Relaxed surfaces of Se2SMg3 (Cmc21)

Miller indices refer to the conventional cell with roughly a = 12.5 Å, b = 7.2 Å, c = 6.7 Å. A slab's termination, or an adsorbate's site, needn't be the most stable one. Unless it was free, the lattice is the bulk crystal's, which may come from another functional.

A (100) slab (12 Mg, 4 S and 8 Se atoms), relaxed in r2SCAN:
24
Lattice="6.6883 0 0 0 7.1972 0 0 0 24.6737" pbc="T T F"
Se 3.335 2.276 7.005
Se 6.679 4.921 7.005
Mg 5.715 2.7 7.606
Mg 2.371 4.497 7.606
Mg 2.53 1.114 9.114
Mg 5.874 6.083 9.114
S 0.047 1.202 9.232
S 3.391 5.995 9.232
Se 3.406 2.38 11.221
Se 0.062 4.817 11.221
Mg 5.994 2.349 11.283
Mg 2.65 4.848 11.283
Mg 2.65 1.249 13.39
Mg 5.994 5.948 13.39
Se 0.062 1.218 13.453
Se 3.406 5.979 13.453
S 3.391 2.397 15.442
S 0.047 4.801 15.442
Mg 5.874 2.485 15.56
Mg 2.53 4.712 15.56
Mg 2.371 0.898 17.067
Mg 5.715 6.299 17.067
Se 6.679 1.323 17.668
Se 3.335 5.875 17.668

A (110) slab (12 Mg, 4 S and 8 Se atoms), relaxed in r2SCAN with the first 8 atoms held:
24
Lattice="6.6883 0 0 0 7.2033 0 0 0 24.7793" pbc="T T F"
Mg 2.583 4.171 11.25
Se 0.005 4.199 11.291
Se 3.349 6.624 11.343
Mg 5.927 6.652 11.385
S 0.003 0.599 13.417
Mg 5.927 2.934 13.395
Se 3.349 2.984 13.398
Mg 2.466 0.571 13.465
Se 3.28 6.71 7.01
S 6.652 4.15 7.146
Mg 5.661 6.252 7.549
Mg 2.249 4.524 7.617
Mg 5.829 3.05 9.123
Se 0.013 0.631 9.239
Mg 2.613 0.68 9.17
S 3.347 3.045 9.205
Se 0.02 4.24 15.458
Mg 2.619 4.292 15.542
S 3.35 6.658 15.462
Mg 5.839 6.675 15.468
Mg 2.339 0.927 17.116
Mg 5.68 2.73 17.214
Se 6.64 0.484 17.662
Se 3.286 3.153 17.719

A (310) slab (18 Mg, 6 S and 12 Se atoms), relaxed in r2SCAN:
36
Lattice="6.6883 0 0 0 12.4695 0 0 0 22.8806" pbc="T T F"
Se 6.623 11.441 7
Se 6.642 3.143 7.054
S 6.675 7.252 7.187
Mg 2.282 11.432 7.668
Mg 2.282 3.197 7.801
Mg 2.218 7.204 7.833
Mg 6.022 9.312 8.245
Mg 5.902 5.245 8.269
Mg 6.03 1.045 8.353
Se 3.409 1.051 8.525
S 3.404 5.215 8.514
Se 3.418 9.331 8.476
Se 0.106 5.187 10.748
S 0.082 1.02 10.768
Se 0.094 9.405 10.768
Mg 2.69 5.194 10.894
Mg 2.541 0.971 10.973
Mg 2.669 9.439 10.968
Mg 6.013 3.045 11.913
Mg 5.885 11.513 11.908
Mg 6.034 7.29 11.986
Se 3.439 3.079 12.113
Se 3.45 7.297 12.132
S 3.426 11.463 12.113
Se 0.074 3.153 14.404
S 0.06 7.269 14.366
Se 0.065 11.432 14.355
Mg 2.686 11.439 14.528
Mg 2.678 3.171 14.635
Mg 2.558 7.239 14.612
Mg 5.563 5.28 15.047
Mg 5.627 9.286 15.079
Mg 5.626 1.051 15.213
S 3.331 5.231 15.694
Se 3.298 9.34 15.826
Se 3.279 1.043 15.881

A (010) slab (18 Mg, 6 S and 12 Se atoms), relaxed in r2SCAN:
36
Lattice="6.6883 0 0 0 12.4801 0 0 0 22.8771" pbc="T T F"
S 3.32 0 7.135
Se 3.297 4.189 7.059
Se 3.297 8.291 7.059
Mg 5.569 0 7.697
Mg 5.631 4.23 7.791
Mg 5.631 8.25 7.791
Mg 2.681 2.036 8.251
Mg 2.681 10.444 8.251
Mg 2.565 6.24 8.377
Se 0.076 2.076 8.474
Se 0.076 10.404 8.474
S 0.049 6.24 8.553
S 3.431 6.24 10.749
Se 3.434 2.069 10.775
Se 3.434 10.411 10.775
Mg 5.899 6.24 10.889
Mg 6.009 2.014 10.964
Mg 6.009 10.466 10.964
Mg 2.665 4.226 11.913
Mg 2.665 8.254 11.913
Mg 2.555 0 11.988
S 0.087 0 12.128
Se 0.09 4.171 12.102
Se 0.09 8.309 12.102
S 3.393 0 14.325
Se 3.42 4.164 14.403
Se 3.42 8.316 14.403
Mg 5.909 0 14.5
Mg 6.025 4.204 14.626
Mg 6.025 8.276 14.626
Mg 2.287 2.01 15.086
Mg 2.287 10.47 15.086
Mg 2.225 6.24 15.18
S 6.665 6.24 15.742
Se 6.641 2.051 15.818
Se 6.641 10.429 15.818
